Relaxed crystal structures

CePd2In (P63/mmc), relaxed in PBE:
{"group": "P6_3/mmc", "cell": {"a": 4.678, "c": 9.067}, "sites": [["Ce", "2c", "1/3", "2/3", 0.25], ["Pd", "4f", "1/3", "2/3", 0.584], ["In", "2a", 0, 0, 0]]}

LaPdIn2 (Cmcm), relaxed in PBE:
{"group": "Cmcm", "cell": {"a": 4.709, "b": 10.845, "c": 7.61}, "sites": [["La", "4c", 0, 0.4236, 0.25], ["Pd", "4c", 0, 0.7058, 0.25], ["In", "8f", 0, 0.1392, 0.0508]]}

Zr2Pd2In (P42/mnm), relaxed in PBE:
{"group": "P4_2/mnm", "cell": {"a": 7.528, "c": 6.901}, "sites": [["Zr", "4f", 0.3466, 0.3466, 0], ["Zr", "4g", 0.1867, 0.8133, 0], ["Pd", "8j", 0.1291, 0.1291, 0.217], ["In", "4d", 0, 0.5, 0.25]]}

ZrPdIn (P-62c), relaxed in PBE:
{"group": "P-62c", "cell": {"a": 7.569, "c": 7.162}, "sites": [["Zr", "6h", 0.6094, 0.0179, 0.25], ["In", "6g", 0.2707, 0, 0], ["Pd", "4f", "1/3", "2/3", 0.0341], ["Pd", "2b", 0, 0, 0.25]]}

YPdIn (P-62m), relaxed in PBE:
{"group": "P-62m", "cell": {"a": 7.741, "c": 3.843}, "sites": [["Y", "3g", 0.593, 0, 0.5], ["In", "3f", 0.2603, 0, 0], ["Pd", "2c", "1/3", "2/3", 0], ["Pd", "1b", 0, 0, 0.5]]}

Zr2Pd (I4/mmm), relaxed in PBE:
{"group": "I4/mmm", "cell": {"a": 3.345, "c": 10.833}, "sites": [["Pd", "2a", 0, 0, 0], ["Zr", "4e", 0, 0, 0.3433]]}
